Relaxed point defects in PbGeS2 (P21/c)

Each is one defect in a periodic cell, named by the atoms that it adds and removes. Nearby atoms may have rearranged, and its site needn't be the most stable one. Unless it was free, the lattice is the bulk crystal's, which may come from another functional.

One interstitial Pb atom (Ge16Pb17S32, charge +1, atomic moments summing to 0.5 μB), loosely relaxed in r2SCAN+rVV10:
65
Lattice="7.7882 -8.7453 0.2567 -7.7882 -8.7453 -0.2567 7.5936 0 -10.8925" pbc="T T T"
Pb 4.894 -12.55 -9.682
Pb 4.806 -3.859 -9.736
Ge 0.744 -8.001 -9.647
Pb 4.323 -8.453 -9.497
Pb 12.628 -8.231 -9.481
Ge 8.601 -12.328 -9.355
S 2.734 -10.864 -9.426
S 2.557 -6.418 -9.435
S 6.77 -15.11 -9.199
S 10.438 -10.793 -9.196
Ge 8.563 -3.814 -9.237
S 6.825 -2.085 -9.243
S 6.862 -10.619 -9.149
S 10.639 -6.29 -9.098
Ge 8.793 -7.722 -8.978
S 6.942 -6.064 -8.931
S 0.673 -8.61 -7.305
Ge -1.126 -10.259 -7.15
S 0.795 -12.854 -7.096
S 4.882 -12.962 -6.966
S 8.482 -12.919 -7.003
S 4.758 -4.284 -6.977
S 4.84 -8.618 -6.893
Ge 6.689 -14.549 -6.827
Ge 6.712 -10.135 -6.789
S 12.611 -8.71 -6.778
Pb 2.623 -10.445 -6.683
S 8.525 -8.471 -6.749
Pb 2.607 -6.034 -6.671
Pb 2.781 -14.718 -6.587
Ge 6.687 -5.713 -6.636
Pb 10.457 -10.416 -6.46
Pb -2.807 -7.139 -4.432
Pb 4.886 -2.852 -4.348
Ge 1.011 -11.914 -4.159
Pb 4.886 -11.368 -4.177
Ge 0.883 -7.403 -4.219
S -0.844 -9.105 -4.107
S -4.961 -8.847 -4.135
Pb 4.894 -7.062 -4.11
Ge 0.93 -2.854 -4.079
S -0.927 -4.434 -3.987
S -0.896 -13.414 -3.9
S 2.891 -13.342 -3.87
S 2.713 -8.831 -3.859
S 2.725 -4.475 -3.894
Ge 8.72 -7.312 -3.758
S 6.869 -8.917 -3.583
Ge -0.999 -10.048 -1.983
S 0.753 -6.564 -1.924
S 0.869 -11.404 -1.788
S -2.95 -11.276 -1.798
S -2.785 -6.65 -1.733
Ge -1.059 -4.891 -1.673
S 0.777 -2.385 -1.7
S 0.798 -15.577 -1.638
Ge -1.026 -13.923 -1.51
Pb -5.029 -9.307 -1.454
S 4.871 -11.025 -1.419
S 4.864 -6.67 -1.386
Ge 6.746 -9.496 -1.24
Pb 2.775 -13.747 -1.103
Pb 2.666 -9.308 -1.135
Pb 2.799 -4.822 -1.14
Pb -0.64 -8.123 -0.182

One interstitial Ge atom (Ge17Pb16S32, charge +4), loosely relaxed in r2SCAN+rVV10:
65
Lattice="7.7882 -8.7453 0.2567 -7.7882 -8.7453 -0.2567 7.5936 0 -10.8925" pbc="T T T"
Ge 8.526 -15.817 -10.07
Pb 5.017 -12.59 -9.839
Pb 4.903 -8.295 -9.771
Pb 4.702 -3.982 -9.775
S 2.549 -10.738 -9.456
Pb 12.558 -8.302 -9.476
S 2.687 -6.372 -9.48
Ge 8.631 -12.319 -9.364
Ge 0.812 -9.341 -9.295
Ge 8.669 -7.994 -9.292
S 10.508 -10.854 -9.208
S 6.843 -10.669 -9.207
S 10.498 -6.464 -9.171
S 6.865 -6.373 -9.181
Ge 8.595 -3.958 -9.245
S 6.661 -15.002 -9.135
S 6.86 -2.058 -9.104
S 0.679 -8.686 -7.154
S 4.847 -12.96 -7.031
S 8.509 -12.867 -6.991
S 4.796 -8.656 -7.034
S 4.828 -4.345 -7.046
Ge -1.219 -10.27 -6.868
S 8.528 -8.645 -6.869
S 8.511 -4.263 -6.92
Ge 6.615 -10.232 -6.821
Ge 6.665 -5.895 -6.815
Pb 2.799 -14.768 -6.712
S 12.638 -8.715 -6.749
Ge 6.71 -14.397 -6.624
Pb 2.614 -6.019 -6.587
Pb 2.754 -10.455 -6.464
Pb 10.533 -10.541 -6.447
Ge 8.654 -7.651 -4.421
Pb -2.887 -7.09 -4.409
Pb 4.992 -11.467 -4.123
Pb 4.944 -7.081 -4.128
Ge 0.928 -2.972 -4.062
Pb 4.932 -2.818 -4.113
Ge 0.888 -11.666 -3.997
Ge 0.91 -7.32 -4.017
S 2.767 -0.178 -4.025
S 2.745 -13.194 -3.902
S -0.918 -8.942 -3.916
S 2.782 -8.842 -3.894
S -0.886 -4.615 -3.932
S 2.775 -4.536 -3.898
S -0.831 -13.38 -3.767
S 6.865 -9.006 -3.638
S 0.756 -11.117 -1.66
S -2.912 -11.029 -1.678
S 0.772 -6.83 -1.676
S -2.911 -6.654 -1.702
S 0.809 -2.467 -1.701
Ge -1.045 -9.47 -1.561
Pb -5.008 -9.295 -1.619
Ge -1.019 -5.171 -1.555
Ge -1.122 -13.797 -1.46
S 0.793 -15.397 -1.377
S 4.955 -11.019 -1.394
S 4.926 -6.656 -1.395
Pb 2.878 -13.469 -1.265
Ge 6.838 -9.556 -1.28
Pb 2.755 -9.275 -1.172
Pb 2.736 -4.941 -1.167

One interstitial Ge atom (Ge17Pb16S32, charge +2), loosely relaxed in r2SCAN+rVV10:
65
Lattice="7.7882 -8.7453 0.2567 -7.7882 -8.7453 -0.2567 7.5936 0 -10.8925" pbc="T T T"
Ge 0.59 -9.773 -10.651
Pb 4.86 -12.549 -9.809
Pb 4.76 -3.928 -9.798
Pb 4.826 -8.3 -9.749
Pb 12.6 -8.225 -9.491
Ge 8.615 -12.354 -9.407
S 2.513 -10.893 -9.43
Ge 8.629 -8.05 -9.371
S 2.631 -6.459 -9.437
S 6.745 -14.99 -9.159
S 10.495 -10.863 -9.234
S 6.807 -10.702 -9.236
Ge 0.736 -7.693 -9.249
S 10.493 -6.475 -9.178
S 6.787 -6.423 -9.202
Ge 8.616 -4.013 -9.19
S 6.843 -2.15 -9.019
S 4.75 -12.932 -7.057
S 0.662 -8.473 -7.067
S 4.848 -4.304 -7.069
S 4.857 -17.42 -7.029
S 8.491 -12.878 -7.036
S 4.763 -8.705 -7.037
S 8.499 -8.587 -7.031
Ge 6.662 -10.213 -6.859
Ge -1.105 -10.101 -6.901
S 8.472 -4.358 -6.883
Ge 6.616 -14.388 -6.765
Ge 6.613 -5.956 -6.828
Pb 2.716 -14.869 -6.672
Pb 2.635 -10.424 -6.667
Pb 2.689 -5.956 -6.616
Pb 10.463 -10.448 -6.484
Pb -2.777 -7.024 -4.448
Ge 0.936 -3.013 -4.253
Pb 4.931 -11.433 -4.176
Pb 4.92 -7.09 -4.155
Pb 4.963 -2.734 -4.192
Ge 0.915 -11.665 -4.035
Ge 0.955 -7.296 -4.022
S -0.897 -4.585 -3.952
S -0.887 -13.318 -3.871
S 2.786 -13.188 -3.899
S -0.87 -8.915 -3.873
S 2.793 -8.854 -3.866
S 2.823 -4.487 -3.932
S 10.586 -8.763 -3.788
Ge 8.691 -7.245 -3.814
S 6.922 -8.926 -3.7
S 0.896 -2.422 -1.968
S 0.784 -15.531 -1.696
S 0.801 -11.127 -1.682
S -2.831 -11.02 -1.722
Pb -4.828 -9.169 -1.7
S 0.802 -6.767 -1.673
S -2.879 -6.637 -1.701
Ge -0.989 -5.109 -1.579
Ge -1.023 -13.886 -1.532
Ge -0.977 -9.486 -1.526
S 4.963 -11.034 -1.438
Ge 6.849 -9.594 -1.425
S 4.921 -6.68 -1.426
Pb 2.732 -13.642 -1.214
Pb 2.781 -9.278 -1.155
Pb 2.762 -4.902 -1.193

One interstitial Ge atom (Ge17Pb16S32, charge +3, atomic moments summing to 0.6 μB), loosely relaxed in r2SCAN+rVV10:
65
Lattice="7.7882 -8.7453 0.2567 -7.7882 -8.7453 -0.2567 7.5936 0 -10.8925" pbc="T T T"
Ge 8.519 -15.791 -10.084
Pb 4.966 -12.562 -9.807
Pb 4.884 -8.273 -9.759
Pb 4.721 -3.986 -9.764
Pb 12.594 -8.278 -9.461
S 2.722 -6.302 -9.495
Ge 8.622 -12.293 -9.367
S 2.637 -10.889 -9.392
Ge 0.833 -9.407 -9.402
Ge 8.676 -8.002 -9.27
S 6.621 -14.908 -9.165
S 10.511 -10.84 -9.197
S 6.833 -10.645 -9.186
S 10.51 -6.472 -9.161
S 6.857 -6.394 -9.169
Ge 8.611 -3.955 -9.243
S 6.806 -2.148 -9.092
S 0.68 -8.698 -7.231
S 4.835 -12.934 -6.997
S 8.503 -12.861 -6.998
S 4.785 -8.658 -7.022
S 4.82 -4.368 -7.018
Ge -1.195 -10.281 -6.903
S 8.505 -4.276 -6.912
Ge 6.611 -10.228 -6.812
S 8.533 -8.643 -6.848
Ge 6.661 -5.903 -6.801
Pb 2.797 -14.754 -6.702
Ge 6.698 -14.408 -6.696
S 12.642 -8.723 -6.743
Pb 2.603 -6.043 -6.648
Pb 2.733 -10.466 -6.488
Pb 10.534 -10.543 -6.451
Ge 8.663 -7.633 -4.384
Pb -2.873 -7.092 -4.423
Pb 4.99 -11.456 -4.119
Pb 4.933 -7.078 -4.126
Ge 0.929 -2.99 -4.052
Pb 4.923 -2.817 -4.133
Ge 0.883 -11.664 -4.007
Ge 0.908 -7.32 -4.013
S 2.769 -0.169 -4.001
S 2.751 -13.178 -3.908
S -0.92 -8.947 -3.909
S 2.782 -8.842 -3.879
S -0.891 -4.619 -3.907
S 2.77 -4.55 -3.891
S -0.848 -13.367 -3.812
S 6.873 -8.993 -3.62
S 0.751 -11.11 -1.663
S -2.915 -11.029 -1.689
S 0.773 -6.832 -1.659
S -2.918 -6.661 -1.713
S 0.812 -2.467 -1.686
Ge -1.054 -9.473 -1.556
Pb -5.01 -9.294 -1.589
Ge -1.107 -13.784 -1.481
Ge -1.025 -5.18 -1.541
S 0.812 -15.357 -1.44
S 4.964 -11.002 -1.384
S 4.926 -6.666 -1.398
Pb 2.871 -13.474 -1.258
Ge 6.85 -9.546 -1.26
Pb 2.759 -9.272 -1.159
Pb 2.747 -4.948 -1.159

One interstitial Ge atom (Ge17Pb16S32, charge +1, atomic moments summing to 0.5 μB), relaxed in r2SCAN+rVV10:
65
Lattice="7.7882 -8.7453 0.2567 -7.7882 -8.7453 -0.2567 7.5936 0 -10.8925" pbc="T T T"
Ge 7.899 -0.68 -10.487
Pb 4.851 -12.547 -9.761
Pb 4.857 -8.299 -9.778
Pb 4.815 -3.917 -9.8
S 2.624 -10.881 -9.457
Pb 12.679 -8.229 -9.482
Ge 8.619 -12.357 -9.385
Ge 8.67 -8.006 -9.4
S 2.634 -6.473 -9.424
Ge 8.728 -3.879 -9.276
S 10.519 -10.872 -9.233
S 6.832 -10.699 -9.248
Ge 0.708 -7.654 -9.188
S 6.816 -6.416 -9.223
S 10.525 -6.437 -9.205
S 6.732 -14.922 -9.057
S 6.896 -2.166 -8.989
S 4.801 -8.678 -7.051
S 8.55 -8.569 -7.064
S 4.874 -4.3 -7.069
S 4.888 -17.442 -7.016
S 4.769 -12.921 -6.998
S 8.518 -12.868 -6.997
S 0.669 -8.493 -7.046
S 8.523 -4.323 -6.951
Ge 6.698 -10.175 -6.86
Ge -1.087 -10.134 -6.875
Ge 6.676 -5.917 -6.859
Pb 2.717 -14.856 -6.704
Ge 6.635 -14.372 -6.681
Pb 2.687 -10.438 -6.744
Pb 2.716 -5.954 -6.618
Pb 10.487 -10.449 -6.485
Pb -2.831 -7.066 -4.397
Pb 4.888 -11.476 -4.179
Pb 4.937 -7.086 -4.206
Ge 0.933 -3.008 -4.222
Pb 4.955 -2.724 -4.155
Ge 0.91 -11.679 -4.037
Ge 0.938 -7.299 -4.006
S 2.8 -0.088 -3.974
S -0.885 -13.332 -3.882
S 2.761 -13.222 -3.878
S 6.935 -8.939 -3.933
S 2.785 -8.839 -3.873
Ge 8.734 -7.305 -3.857
S -0.909 -4.584 -3.94
S 2.812 -4.493 -3.919
S -0.891 -8.932 -3.849
S 0.822 -2.432 -1.93
S 0.765 -15.614 -1.729
S -2.826 -11.096 -1.701
S 0.794 -11.134 -1.677
S 0.788 -6.766 -1.655
S -2.877 -6.621 -1.669
Ge 6.754 -9.565 -1.608
Ge -1.001 -5.095 -1.558
Ge -1.018 -13.934 -1.539
Ge -1.004 -9.526 -1.509
Pb -4.959 -9.304 -1.532
S 4.937 -6.731 -1.458
S 4.908 -11.069 -1.44
Pb 2.696 -13.693 -1.179
Pb 2.784 -4.933 -1.171
Pb 2.768 -9.274 -1.143

S in place of one Pb atom (Ge16Pb15S33, charge +2), loosely relaxed in r2SCAN+rVV10:
64
Lattice="7.7882 -8.7453 0.2567 -7.7882 -8.7453 -0.2567 7.5936 0 -10.8925" pbc="T T T"
Pb 4.85 -12.511 -9.85
Pb 4.836 -3.808 -9.808
Ge 0.823 -7.864 -9.669
S 2.611 -10.864 -9.533
Pb 12.625 -8.259 -9.509
S 2.532 -6.261 -9.464
Ge 8.544 -3.57 -9.494
Ge 8.634 -12.401 -9.401
S 6.846 -10.636 -9.29
S 6.778 -1.923 -9.268
S 6.72 -15.069 -9.245
S 10.429 -10.763 -9.198
S 6.808 -6.825 -9.208
S 10.311 -6.679 -9.217
Ge 8.731 -8.392 -9.064
S 5.174 -7.959 -9.102
S 0.683 -8.502 -7.3
S 4.87 -8.583 -7.17
S 4.77 -12.98 -7.099
Ge -1.118 -10.137 -7.133
S 8.508 -4.156 -7.084
S 8.383 -12.82 -7.031
S 4.85 -4.267 -7.032
Ge 6.599 -14.525 -6.886
Ge 6.714 -10.405 -6.926
Pb 2.541 -10.434 -6.804
S 8.483 -8.703 -6.781
S 12.587 -8.647 -6.766
Pb 2.603 -5.983 -6.763
Pb 2.678 -14.779 -6.738
Pb 10.552 -10.482 -6.354
Ge 6.715 -5.555 -6.436
Pb -2.871 -7.062 -4.408
Pb 4.935 -11.472 -4.167
Ge 0.971 -11.631 -4.1
Ge 0.915 -7.291 -4.089
Pb 4.896 -7.047 -4.077
Pb 4.905 -2.623 -4.095
S -0.888 -13.265 -4.037
S 2.777 -13.204 -3.951
S 2.816 -8.839 -3.975
Ge 0.923 -2.931 -3.985
S -0.889 -8.924 -3.94
S -0.881 -4.575 -3.861
S 2.796 -4.447 -3.864
S 2.774 -0.097 -3.851
Ge 8.713 -7.353 -3.806
S 6.879 -8.947 -3.644
S 0.796 -11.143 -1.768
S 0.767 -15.516 -1.715
S -2.86 -11.007 -1.67
S 0.792 -6.823 -1.704
S -2.88 -6.709 -1.69
Ge -0.99 -13.865 -1.619
Ge -1.005 -9.43 -1.558
S 0.817 -2.384 -1.638
Ge -1.032 -5.204 -1.53
S 4.917 -11.062 -1.428
S 4.918 -6.636 -1.412
Ge 6.784 -9.508 -1.286
Pb 2.775 -9.297 -1.267
Pb -4.957 -9.215 -1.298
Pb 2.78 -13.677 -1.21
Pb 2.716 -4.925 -1.172

S in place of one Pb atom (Ge16Pb15S33, charge +1, atomic moments summing to 0.7 μB), loosely relaxed in r2SCAN+rVV10:
64
Lattice="7.7882 -8.7453 0.2567 -7.7882 -8.7453 -0.2567 7.5936 0 -10.8925" pbc="T T T"
Pb 4.825 -12.59 -9.812
Pb 4.871 -3.882 -9.768
Ge 0.823 -7.861 -9.667
S 2.62 -10.869 -9.507
Pb 12.609 -8.267 -9.512
S 2.504 -6.217 -9.46
Ge 8.554 -3.577 -9.45
Ge 8.655 -12.507 -9.375
S 6.804 -10.775 -9.298
Ge 8.678 -8.291 -9.323
S 6.716 -15.084 -9.221
S 10.51 -10.922 -9.201
S 10.365 -6.61 -9.214
S 6.787 -1.943 -9.231
S 5.168 -7.847 -9.078
S 6.793 -6.635 -9.086
S 0.697 -8.514 -7.301
S 4.912 -8.598 -7.184
S 4.744 -13.052 -7.074
Ge -1.12 -10.147 -7.118
S 8.521 -4.166 -7.063
S 8.397 -12.884 -7
Ge 6.724 -10.394 -6.988
S 8.486 -8.733 -6.976
S 4.855 -4.279 -6.996
Ge 6.593 -14.568 -6.86
Pb 2.658 -14.844 -6.756
Pb 2.557 -10.436 -6.797
S 12.578 -8.664 -6.777
Pb 2.612 -6.002 -6.733
Ge 6.719 -5.604 -6.468
Pb 10.513 -10.5 -6.438
Pb -2.877 -7.053 -4.404
Pb 4.947 -11.467 -4.195
Ge 0.96 -11.618 -4.092
S -5.025 -8.816 -4.107
Ge 0.926 -7.302 -4.076
Pb 4.899 -7.032 -4.079
Pb 4.897 -2.597 -4.115
S -0.895 -13.226 -3.992
Ge 0.919 -2.909 -4.013
S 2.777 -13.19 -3.948
S -0.89 -8.909 -3.902
S 2.823 -8.834 -3.937
S -0.872 -4.566 -3.874
S 2.787 -4.421 -3.866
Ge 8.697 -7.332 -3.813
S 6.866 -8.93 -3.638
S 0.797 -11.133 -1.753
S 0.761 -15.478 -1.723
S -2.872 -10.981 -1.676
S 0.809 -6.804 -1.711
S -2.879 -6.689 -1.69
S 0.815 -2.365 -1.662
Ge -0.993 -13.827 -1.592
S 4.92 -11.07 -1.452
Ge -1.013 -9.43 -1.513
Ge -1.02 -5.182 -1.535
S 4.921 -6.604 -1.419
Ge 6.774 -9.511 -1.285
Pb -4.971 -9.199 -1.303
Pb 2.786 -13.641 -1.224
Pb 2.771 -9.318 -1.214
Pb 2.717 -4.899 -1.162

S in place of one Ge atom (Ge15Pb16S33, charge +2), relaxed in r2SCAN+rVV10:
64
Lattice="7.7882 -8.7453 0.2567 -7.7882 -8.7453 -0.2567 7.5936 0 -10.8925" pbc="T T T"
Pb 4.86 -12.572 -9.789
Pb 4.964 -8.365 -9.774
Pb 4.859 -3.822 -9.829
S 2.689 -10.884 -9.482
Pb 12.559 -8.352 -9.512
Ge 8.635 -12.27 -9.413
Ge 8.642 -8.02 -9.372
S 2.456 -6.667 -9.391
Ge 8.639 -3.716 -9.382
S 0.757 -7.782 -9.276
S 6.857 -2.019 -9.267
S 10.498 -10.789 -9.203
S 6.798 -10.674 -9.207
S 10.523 -6.505 -9.205
S 6.8 -6.398 -9.236
S 6.923 -15.212 -9.101
S 0.662 -8.567 -7.299
Ge -1.18 -10.309 -7.181
S 4.809 -4.278 -7.085
S 4.851 -13.044 -7.042
S 8.523 -12.855 -7.025
S 4.79 -8.672 -7.04
S 8.494 -8.542 -7.014
S 8.496 -4.252 -7.041
Ge 6.652 -5.855 -6.878
Pb 2.744 -10.495 -6.774
Ge 6.677 -10.16 -6.812
S 12.636 -8.726 -6.792
Pb 2.67 -14.842 -6.727
Ge 6.733 -14.404 -6.626
Pb 2.667 -5.905 -6.494
Pb 10.437 -10.409 -6.425
Pb -2.886 -7.074 -4.383
Pb 4.91 -11.407 -4.153
Pb 4.956 -7.077 -4.154
Pb 4.954 -2.694 -4.159
Ge 0.902 -11.667 -4.052
Ge 0.904 -7.281 -4.037
Ge 0.91 -2.874 -4.048
S -0.896 -13.315 -3.88
S 2.774 -13.181 -3.9
S -0.894 -8.908 -3.888
S 2.753 -8.8 -3.915
S -0.913 -4.518 -3.924
S 2.784 -4.411 -3.903
S 2.787 -0.093 -3.877
Ge 8.712 -7.304 -3.8
S 6.897 -8.936 -3.654
S 0.784 -15.531 -1.694
S 0.77 -11.135 -1.681
S -2.885 -11.01 -1.699
S 0.766 -6.735 -1.707
S -2.906 -6.631 -1.673
S 0.776 -2.4 -1.701
Ge -1.042 -5.1 -1.563
Ge -1.018 -13.89 -1.546
Ge -1.021 -9.494 -1.549
S 4.889 -11.002 -1.445
Pb -5.05 -9.269 -1.419
S 4.906 -6.661 -1.441
Ge 6.769 -9.481 -1.299
Pb 2.725 -13.63 -1.226
Pb 2.728 -9.245 -1.208
Pb 2.752 -4.909 -1.166

S in place of one Ge atom (Ge15Pb16S33, charge +1, atomic moments summing to 0.7 μB), relaxed in r2SCAN+rVV10:
64
Lattice="7.7882 -8.7453 0.2567 -7.7882 -8.7453 -0.2567 7.5936 0 -10.8925" pbc="T T T"
Pb 4.8 -12.541 -9.789
Pb 4.916 -8.33 -9.757
Pb 4.926 -3.789 -9.797
S 0.805 -7.575 -9.64
Pb 12.623 -8.331 -9.472
S 2.495 -6.453 -9.495
Ge 8.639 -12.249 -9.38
S 2.668 -10.843 -9.432
Ge 8.642 -8.033 -9.373
Ge 8.63 -3.662 -9.36
S 6.968 -15.079 -9.229
S 10.539 -10.781 -9.191
S 6.768 -10.666 -9.194
S 10.521 -6.525 -9.209
S 6.811 -6.414 -9.233
S 6.877 -1.973 -9.168
S 4.893 -13.111 -7.053
S 4.767 -4.374 -7.078
S 4.868 -17.393 -7.013
S 8.529 -12.838 -7.021
Ge -1.114 -10.251 -7.036
S 4.762 -8.636 -7.028
S 8.493 -8.558 -7.014
S 8.483 -4.251 -7.025
S 0.648 -8.731 -6.941
Ge 6.646 -5.883 -6.871
Ge 6.77 -14.487 -6.767
Ge 6.64 -10.138 -6.811
Pb 2.678 -14.833 -6.734
Pb 2.643 -10.486 -6.67
Pb 2.62 -6.021 -6.64
Pb 10.476 -10.379 -6.428
Pb -2.87 -7.075 -4.396
Pb 4.94 -11.435 -4.188
Pb 4.922 -7.077 -4.157
Pb 4.935 -2.722 -4.2
S -5.01 -8.816 -4.134
Ge 0.887 -7.41 -4.101
Ge 0.918 -2.938 -4.059
Ge 0.898 -11.654 -4.035
S -0.905 -13.3 -3.899
S 2.78 -13.169 -3.917
S 2.779 -8.864 -3.872
S -0.898 -4.561 -3.906
S 2.768 -4.478 -3.904
S -0.949 -8.972 -3.813
Ge 8.705 -7.297 -3.849
S 6.897 -8.924 -3.661
S 0.796 -15.485 -1.767
S 0.76 -11.128 -1.662
S -2.926 -11.022 -1.694
S 0.761 -6.794 -1.713
S -2.908 -6.634 -1.681
S 0.781 -2.411 -1.706
Ge -1.019 -13.876 -1.558
S 4.915 -10.998 -1.454
Ge -1.062 -9.509 -1.494
Ge -1.015 -5.141 -1.548
Pb -5.071 -9.271 -1.415
S 4.913 -6.666 -1.439
Ge 6.782 -9.484 -1.307
Pb 2.752 -13.599 -1.235
Pb 2.737 -9.245 -1.166
Pb 2.722 -4.947 -1.175

Pb in place of one S atom (Ge16Pb17S31, charge -2), loosely relaxed in r2SCAN+rVV10:
64
Lattice="7.7882 -8.7453 0.2567 -7.7882 -8.7453 -0.2567 7.5936 0 -10.8925" pbc="T T T"
Pb 4.752 -8.246 -9.825
Pb 4.837 -12.57 -9.728
Pb 4.828 -3.861 -9.666
Ge 0.831 -7.956 -9.621
Pb 12.706 -8.229 -9.504
Pb 6.877 -6.259 -9.539
Ge 8.607 -12.38 -9.356
S 2.689 -10.887 -9.428
Ge 8.835 -8.116 -9.42
S 2.626 -6.421 -9.441
S 6.809 -15.106 -9.185
S 6.803 -10.695 -9.219
S 10.637 -6.48 -9.176
Ge 8.595 -3.727 -9.245
S 6.835 -2.045 -9.165
S 10.432 -10.891 -9.149
S 0.706 -8.577 -7.275
Ge -1.099 -10.214 -7.086
S 8.538 -8.573 -7.068
S 4.814 -13.025 -6.997
S 8.469 -12.925 -7.003
S 4.793 -8.688 -7.04
Ge 6.677 -10.157 -6.881
S 4.764 -4.257 -6.936
S 8.504 -4.208 -6.884
Ge 6.673 -14.531 -6.784
S 12.616 -8.727 -6.775
Ge 6.627 -5.807 -6.812
Pb 2.668 -14.82 -6.721
Pb 2.677 -10.426 -6.713
Pb 2.642 -6.051 -6.713
Pb 10.423 -10.437 -6.407
Pb -2.879 -7.055 -4.461
Pb 5.018 -7.005 -4.276
Pb 4.964 -11.413 -4.207
Pb 4.91 -2.689 -4.179
S -5.01 -8.806 -4.122
Ge 0.91 -7.319 -4.118
Ge 0.889 -2.949 -4.051
Ge 0.907 -11.624 -4.035
S -0.911 -4.557 -4.002
S 2.785 -13.128 -3.865
S -0.934 -8.915 -3.892
S 2.77 -8.797 -3.922
S 2.76 -4.452 -3.852
S -0.904 -13.264 -3.845
Ge 8.728 -7.271 -3.791
S 6.921 -8.881 -3.642
S 0.777 -6.797 -1.768
S -2.946 -6.663 -1.765
S 0.791 -15.472 -1.677
S 0.769 -11.089 -1.666
S -2.906 -11.038 -1.702
S 0.754 -2.431 -1.687
Ge -1.032 -13.848 -1.494
S 4.936 -11.014 -1.455
Ge -1.067 -9.477 -1.521
S 4.915 -6.627 -1.465
Ge -1.045 -5.19 -1.479
Ge 6.782 -9.516 -1.283
Pb -5.026 -9.282 -1.299
Pb 2.761 -13.606 -1.147
Pb 2.757 -9.231 -1.146
Pb 2.727 -4.923 -1.138

Pb in place of one S atom (Ge16Pb17S31, charge -1, atomic moments summing to 0.5 μB), loosely relaxed in r2SCAN+rVV10:
64
Lattice="7.7882 -8.7453 0.2567 -7.7882 -8.7453 -0.2567 7.5936 0 -10.8925" pbc="T T T"
Pb 4.704 -8.217 -9.924
Pb 4.85 -12.588 -9.744
Pb 4.797 -3.863 -9.658
Ge 0.826 -7.957 -9.624
S 2.645 -10.919 -9.469
Pb 12.7 -8.224 -9.486
S 2.628 -6.414 -9.452
Ge 8.612 -12.38 -9.36
Ge 8.891 -8.12 -9.431
Pb 6.892 -6.301 -9.428
S 6.811 -15.098 -9.181
S 10.449 -10.881 -9.151
S 6.812 -10.707 -9.241
S 10.638 -6.465 -9.167
Ge 8.564 -3.705 -9.213
S 6.823 -2.037 -9.164
S 0.715 -8.57 -7.277
Ge -1.103 -10.201 -7.076
S 4.828 -8.626 -7.135
S 8.525 -8.563 -7.084
S 4.818 -13.035 -7.002
S 8.469 -12.932 -6.998
Ge 6.671 -10.143 -6.912
S 4.76 -4.214 -6.929
S 8.52 -4.144 -6.868
Ge 6.671 -14.545 -6.801
S 12.61 -8.715 -6.767
Pb 2.668 -14.803 -6.708
Pb 2.716 -10.379 -6.742
Pb 2.65 -6.046 -6.711
Ge 6.645 -5.69 -6.731
Pb 10.411 -10.427 -6.406
Pb -2.877 -7.082 -4.478
Pb 4.953 -11.439 -4.193
Pb 4.998 -7.027 -4.22
Pb 4.91 -2.68 -4.154
Ge 0.923 -7.319 -4.109
Ge 0.916 -11.619 -4.039
Ge 0.892 -2.967 -4.041
S 2.777 -13.146 -3.876
S -0.915 -8.919 -3.905
S 2.797 -8.805 -3.94
S -0.913 -4.582 -3.926
S 2.771 -4.464 -3.857
S 2.761 -0.076 -3.868
S -0.896 -13.252 -3.836
Ge 8.711 -7.283 -3.782
S 6.913 -8.911 -3.626
S 0.782 -6.806 -1.754
S -2.944 -6.666 -1.772
S 0.782 -15.482 -1.674
S 0.783 -11.089 -1.671
S -2.904 -11.03 -1.687
S 0.737 -2.473 -1.68
Ge -1.022 -13.845 -1.493
Ge -1.049 -9.473 -1.536
S 4.92 -6.62 -1.455
Ge -1.054 -5.212 -1.513
S 4.93 -11.05 -1.444
Ge 6.768 -9.539 -1.275
Pb -5.08 -9.326 -1.344
Pb 2.747 -13.611 -1.159
Pb 2.773 -9.253 -1.16
Pb 2.738 -4.92 -1.148

Ge in place of one S atom (Ge17Pb16S31, charge -2), loosely relaxed in r2SCAN+rVV10:
64
Lattice="7.7882 -8.7453 0.2567 -7.7882 -8.7453 -0.2567 7.5936 0 -10.8925" pbc="T T T"
Pb 4.895 -8.154 -9.798
Pb 4.831 -12.566 -9.733
Pb 4.834 -3.934 -9.659
Ge 0.82 -7.982 -9.625
S 2.662 -10.937 -9.462
Pb 12.658 -8.221 -9.496
Ge 8.666 -7.94 -9.459
Ge 6.84 -6.225 -9.473
Ge 8.607 -12.341 -9.371
S 2.635 -6.454 -9.446
Ge 8.533 -3.832 -9.272
S 6.806 -15.116 -9.194
S 10.453 -10.873 -9.171
S 6.807 -10.686 -9.206
S 10.593 -6.432 -9.191
S 6.812 -2.09 -9.186
S 0.692 -8.61 -7.288
Ge -1.109 -10.242 -7.109
S 8.515 -8.531 -7.084
S 4.824 -13.032 -7.005
S 8.471 -12.921 -7.019
S 4.794 -8.69 -7.021
Ge 6.604 -5.884 -6.972
S 4.74 -4.294 -6.955
Ge 6.692 -10.141 -6.862
S 8.475 -4.251 -6.916
Ge 6.677 -14.53 -6.804
Pb 2.681 -10.462 -6.77
S 12.621 -8.719 -6.774
Pb 2.662 -14.823 -6.722
Pb 2.62 -6.058 -6.723
Pb 10.412 -10.411 -6.454
Pb -2.848 -7.033 -4.428
Pb 5.016 -7.028 -4.295
Pb 4.976 -11.411 -4.187
Pb 4.913 -2.698 -4.193
S -4.983 -8.797 -4.092
Ge 0.915 -7.301 -4.086
Ge 0.92 -11.634 -4.045
Ge 0.875 -2.939 -4.047
S -0.889 -13.273 -3.862
S 2.795 -13.137 -3.861
S -0.92 -8.913 -3.874
S 2.775 -8.78 -3.9
S -0.908 -4.529 -3.909
S 2.762 -4.451 -3.87
Ge 8.755 -7.28 -3.788
S 6.934 -8.881 -3.634
S 0.808 -15.475 -1.68
S 0.78 -11.094 -1.675
S -2.888 -11.039 -1.712
S 0.806 -6.801 -1.722
S -2.922 -6.667 -1.713
S 0.774 -2.386 -1.684
Ge -1.023 -13.853 -1.515
S 4.926 -10.982 -1.453
Ge -1.054 -9.49 -1.516
S 4.916 -6.627 -1.481
Ge 6.778 -9.496 -1.272
Pb -5.007 -9.284 -1.284
Ge -1.013 -5.244 -1.301
Pb 2.755 -4.897 -1.159
Pb 2.77 -13.605 -1.139
Pb 2.739 -9.214 -1.121
